Relaxed crystal structures

SnSe15O32 (Cm), relaxed in HSE06+D3:
{"group": "Cm", "cell": {"a": 16.148, "b": 10.036, "c": 11.619, "beta": 133.49}, "sites": [["Sn", "2a", 0, 0, 0], ["Se", "2a", 0.0647, 0, 0.411], ["Se", "2a", 0.2146, 0, 0.9609], ["Se", "2a", 0.3654, 0, 0.5075], ["Se", "2a", 0.4745, 0, 0.9741], ["Se", "2a", 0.5577, 0, 0.4071], ["Se", "2a", 0.695, 0, 0.91], ["Se", "2a", 0.8216, 0, 0.4489], ["Se", "4b", 0.0669, 0.2505, 0.5714], ["Se", "4b", 0.1926, 0.2278, 0.3199], ["Se", "4b", 0.36, 0.2688, 0.074], ["Se", "4b", 0.4742, 0.2451, 0.8105], ["O", "2a", 0.11, 0, 0.9583], ["O", "2a", 0.1493, 0, 0.3792], ["O", "2a", 0.3994, 0, 0.0193], ["O", "2a", 0.4828, 0, 0.547], ["O", "2a", 0.5754, 0, 0.8664], ["O", "2a", 0.623, 0, 0.3472], ["O", "2a", 0.9092, 0, 0.0514], ["O", "2a", 0.9407, 0, 0.4936], ["O", "4b", 0.0856, 0.1916, 0.1282], ["O", "4b", 0.1386, 0.3736, 0.5551], ["O", "4b", 0.1397, 0.1228, 0.5642], ["O", "4b", 0.1454, 0.2519, 0.761], ["O", "4b", 0.2456, 0.3709, 0.2969], ["O", "4b", 0.2641, 0.3731, 0.0582], ["O", "4b", 0.2918, 0.1227, 0.3496], ["O", "4b", 0.2952, 0.129, 0.0953], ["O", "4b", 0.3969, 0.2328, 0.6192], ["O", "4b", 0.4009, 0.1256, 0.8295], ["O", "4b", 0.4077, 0.3719, 0.8132], ["O", "4b", 0.4733, 0.2719, 0.2624]]}

TiSe15O32 (Cm), relaxed in HSE06+D3:
{"group": "Cm", "cell": {"a": 16.519, "b": 10.028, "c": 11.648, "beta": 134.51}, "sites": [["Ti", "2a", 0, 0, 0], ["Se", "2a", 0.0743, 0, 0.7383], ["Se", "2a", 0.2098, 0, 0.4902], ["Se", "2a", 0.3776, 0, 0.2456], ["Se", "2a", 0.4822, 0, 0.9931], ["Se", "2a", 0.5688, 0, 0.7296], ["Se", "2a", 0.7063, 0, 0.498], ["Se", "2a", 0.8294, 0, 0.2158], ["Se", "4b", 0.0713, 0.2518, 0.5764], ["Se", "4b", 0.2018, 0.2257, 0.0833], ["Se", "4b", 0.362, 0.2539, 0.6585], ["Se", "4b", 0.4838, 0.2532, 0.1515], ["O", "2a", 0.1049, 0, 0.2955], ["O", "2a", 0.1603, 0, 0.9341], ["O", "2a", 0.4078, 0, 0.8014], ["O", "2a", 0.4915, 0, 0.4362], ["O", "2a", 0.593, 0, 0.3073], ["O", "2a", 0.6385, 0, 0.9175], ["O", "2a", 0.9211, 0, 0.8047], ["O", "2a", 0.9403, 0, 0.4067], ["O", "4b", 0.095, 0.18, 0.0602], ["O", "4b", 0.1446, 0.123, 0.7249], ["O", "4b", 0.1466, 0.3739, 0.7316], ["O", "4b", 0.1477, 0.2493, 0.5366], ["O", "4b", 0.2458, 0.3701, 0.2041], ["O", "4b", 0.2844, 0.3741, 0.5012], ["O", "4b", 0.2938, 0.1261, 0.5086], ["O", "4b", 0.3025, 0.1239, 0.2521], ["O", "4b", 0.4067, 0.2471, 0.1921], ["O", "4b", 0.41, 0.1254, 0.9962], ["O", "4b", 0.4186, 0.3739, 0.012], ["O", "4b", 0.4812, 0.2559, 0.7068]]}

GeSe15O32 (Cm), relaxed in HSE06+D3:
{"group": "Cm", "cell": {"a": 15.571, "b": 10.133, "c": 11.615, "beta": 132.05}, "sites": [["Ge", "2a", 0, 0, 0], ["Se", "2a", 0.0982, 0, 0.4893], ["Se", "2a", 0.2315, 0, 0.0326], ["Se", "2a", 0.3819, 0, 0.5495], ["Se", "2a", 0.5151, 0, 0.0536], ["Se", "2a", 0.5919, 0, 0.4718], ["Se", "2a", 0.7373, 0, 0.9761], ["Se", "2a", 0.8797, 0, 0.5585], ["Se", "4b", 0.0136, 0.2677, 0.8791], ["Se", "4b", 0.1037, 0.2542, 0.6438], ["Se", "4b", 0.2286, 0.2501, 0.3867], ["Se", "4b", 0.3961, 0.2559, 0.1419], ["O", "2a", 0.0147, 0, 0.6398], ["O", "2a", 0.1487, 0, 0.0799], ["O", "2a", 0.1709, 0, 0.4364], ["O", "2a", 0.4317, 0, 0.0915], ["O", "2a", 0.5069, 0, 0.5972], ["O", "2a", 0.6138, 0, 0.9325], ["O", "2a", 0.6622, 0, 0.4139], ["O", "2a", 0.958, 0, 0.1002], ["O", "4b", 0.0031, 0.2395, 0.3261], ["O", "4b", 0.1259, 0.2605, 0.2004], ["O", "4b", 0.1729, 0.3744, 0.6157], ["O", "4b", 0.1772, 0.1256, 0.6349], ["O", "4b", 0.1864, 0.2633, 0.8304], ["O", "4b", 0.3053, 0.3763, 0.1237], ["O", "4b", 0.314, 0.1244, 0.4003], ["O", "4b", 0.3142, 0.13, 0.1533], ["O", "4b", 0.3263, 0.3743, 0.4182], ["O", "4b", 0.4376, 0.214, 0.6945], ["O", "4b", 0.4395, 0.1252, 0.9091], ["O", "4b", 0.4396, 0.3689, 0.8641]]}

SiSe15O32 (Cm), relaxed in HSE06+D3:
{"group": "Cm", "cell": {"a": 15.274, "b": 10.103, "c": 11.579, "beta": 131.23}, "sites": [["Si", "2a", 0, 0, 0], ["Se", "2a", 0.0985, 0, 0.4959], ["Se", "2a", 0.2294, 0, 0.0398], ["Se", "2a", 0.3826, 0, 0.5565], ["Se", "2a", 0.5189, 0, 0.0626], ["Se", "2a", 0.5936, 0, 0.4782], ["Se", "2a", 0.7418, 0, 0.9823], ["Se", "2a", 0.8845, 0, 0.5719], ["Se", "4b", 0.016, 0.2662, 0.8873], ["Se", "4b", 0.107, 0.2547, 0.6523], ["Se", "4b", 0.2318, 0.2525, 0.3943], ["Se", "4b", 0.3986, 0.2538, 0.1488], ["O", "2a", 0.0223, 0, 0.6583], ["O", "2a", 0.1426, 0, 0.0852], ["O", "2a", 0.168, 0, 0.4357], ["O", "2a", 0.4347, 0, 0.1026], ["O", "2a", 0.5115, 0, 0.6091], ["O", "2a", 0.6156, 0, 0.9371], ["O", "2a", 0.6641, 0, 0.4177], ["O", "2a", 0.963, 0, 0.0972], ["O", "4b", 0.0039, 0.242, 0.3316], ["O", "4b", 0.1335, 0.2672, 0.2102], ["O", "4b", 0.176, 0.3742, 0.6201], ["O", "4b", 0.1801, 0.1258, 0.6395], ["O", "4b", 0.191, 0.2642, 0.8373], ["O", "4b", 0.3078, 0.377, 0.1293], ["O", "4b", 0.3109, 0.1307, 0.158], ["O", "4b", 0.3191, 0.1248, 0.4101], ["O", "4b", 0.3361, 0.3742, 0.4345], ["O", "4b", 0.4375, 0.2165, 0.7038], ["O", "4b", 0.4419, 0.1266, 0.9201], ["O", "4b", 0.446, 0.3734, 0.88]]}

ZrSe15O32 (Cm), relaxed in HSE06+D3:
{"group": "Cm", "cell": {"a": 16.461, "b": 10.067, "c": 11.378, "beta": 133.34}, "sites": [["Zr", "2a", 0, 0, 0], ["Se", "2a", 0.0403, 0, 0.7318], ["Se", "2a", 0.1939, 0, 0.4862], ["Se", "2a", 0.352, 0, 0.2401], ["Se", "2a", 0.4619, 0, 0.9906], ["Se", "2a", 0.5476, 0, 0.7325], ["Se", "2a", 0.6831, 0, 0.4951], ["Se", "2a", 0.8232, 0, 0.2204], ["Se", "4b", 0.05, 0.247, 0.5786], ["Se", "4b", 0.1885, 0.2381, 0.0831], ["Se", "4b", 0.3375, 0.2592, 0.6528], ["Se", "4b", 0.4666, 0.2511, 0.1541], ["O", "2a", 0.096, 0, 0.2895], ["O", "2a", 0.1138, 0, 0.9292], ["O", "2a", 0.3879, 0, 0.7973], ["O", "2a", 0.4618, 0, 0.431], ["O", "2a", 0.5689, 0, 0.3056], ["O", "2a", 0.6199, 0, 0.9242], ["O", "2a", 0.8894, 0, 0.7796], ["O", "2a", 0.9345, 0, 0.4108], ["O", "4b", 0.0768, 0.2078, 0.054], ["O", "4b", 0.1192, 0.1221, 0.7341], ["O", "4b", 0.1226, 0.3738, 0.7297], ["O", "4b", 0.1284, 0.2407, 0.5411], ["O", "4b", 0.243, 0.3734, 0.2176], ["O", "4b", 0.2543, 0.3719, 0.4873], ["O", "4b", 0.2729, 0.1221, 0.2414], ["O", "4b", 0.2775, 0.1268, 0.5078], ["O", "4b", 0.3896, 0.2484, 0.198], ["O", "4b", 0.3907, 0.1246, 0.9975], ["O", "4b", 0.4082, 0.373, 0.0189], ["O", "4b", 0.4546, 0.2641, 0.6968]]}

HfSe15O32 (Cm), relaxed in HSE06+D3:
{"group": "Cm", "cell": {"a": 16.494, "b": 10.051, "c": 11.375, "beta": 133.55}, "sites": [["Hf", "2a", 0, 0, 0], ["Se", "2a", 0.0396, 0, 0.3479], ["Se", "2a", 0.1951, 0, 0.9069], ["Se", "2a", 0.3527, 0, 0.466], ["Se", "2a", 0.4611, 0, 0.9326], ["Se", "2a", 0.5468, 0, 0.3628], ["Se", "2a", 0.6821, 0, 0.8708], ["Se", "2a", 0.8213, 0, 0.4246], ["Se", "4b", 0.0504, 0.2466, 0.5222], ["Se", "4b", 0.1878, 0.2368, 0.2934], ["Se", "4b", 0.3379, 0.2617, 0.0233], ["Se", "4b", 0.4657, 0.2518, 0.7792], ["O", "2a", 0.0981, 0, 0.9112], ["O", "2a", 0.1136, 0, 0.2973], ["O", "2a", 0.387, 0, 0.9782], ["O", "2a", 0.4635, 0, 0.4962], ["O", "2a", 0.5669, 0, 0.8306], ["O", "2a", 0.618, 0, 0.3131], ["O", "2a", 0.8883, 0, 0.0015], ["O", "2a", 0.9332, 0, 0.4572], ["O", "4b", 0.0772, 0.2042, 0.0996], ["O", "4b", 0.1194, 0.1219, 0.5039], ["O", "4b", 0.1228, 0.3737, 0.515], ["O", "4b", 0.1289, 0.2404, 0.716], ["O", "4b", 0.2414, 0.3729, 0.2671], ["O", "4b", 0.2519, 0.3715, 0.0202], ["O", "4b", 0.275, 0.1225, 0.3075], ["O", "4b", 0.2789, 0.1273, 0.0501], ["O", "4b", 0.3883, 0.2508, 0.5819], ["O", "4b", 0.3897, 0.1249, 0.7837], ["O", "4b", 0.4079, 0.3736, 0.8001], ["O", "4b", 0.4547, 0.2665, 0.2133]]}

CSe15O32 (Cm), relaxed in HSE06+D3:
{"group": "Cm", "cell": {"a": 16.424, "b": 9.979, "c": 11.674, "beta": 134.49}, "sites": [["C", "2a", 0, 0, 0], ["Se", "2a", 0.1309, 0, 0.4784], ["Se", "2a", 0.2619, 0, 0.9786], ["Se", "2a", 0.3392, 0, 0.3929], ["Se", "2a", 0.4755, 0, 0.8988], ["Se", "2a", 0.6286, 0, 0.475], ["Se", "2a", 0.7657, 0, 0.9734], ["Se", "2a", 0.8431, 0, 0.4052], ["Se", "4b", 0.1254, 0.239, 0.0537], ["Se", "4b", 0.2669, 0.244, 0.8188], ["Se", "4b", 0.3438, 0.2468, 0.5595], ["Se", "4b", 0.4724, 0.2503, 0.3175], ["O", "2a", 0.1794, 0, 0.0085], ["O", "2a", 0.2454, 0, 0.5128], ["O", "2a", 0.3601, 0, 0.8621], ["O", "2a", 0.4147, 0, 0.3504], ["O", "2a", 0.684, 0, 0.0041], ["O", "2a", 0.7454, 0, 0.5167], ["O", "2a", 0.8987, 0, 0.8832], ["O", "2a", 0.919, 0, 0.3637], ["O", "4b", 0.0513, 0.3716, 0.0514], ["O", "4b", 0.0525, 0.1242, 0.3243], ["O", "4b", 0.0528, 0.3742, 0.323], ["O", "4b", 0.0605, 0.1105, 0.081], ["O", "4b", 0.1877, 0.242, 0.6268], ["O", "4b", 0.1897, 0.1261, 0.8266], ["O", "4b", 0.1946, 0.3771, 0.8184], ["O", "4b", 0.2431, 0.2484, 0.2408], ["O", "4b", 0.3606, 0.2519, 0.1252], ["O", "4b", 0.4158, 0.1254, 0.5437], ["O", "4b", 0.4187, 0.3744, 0.5567], ["O", "4b", 0.4229, 0.2361, 0.7502]]}
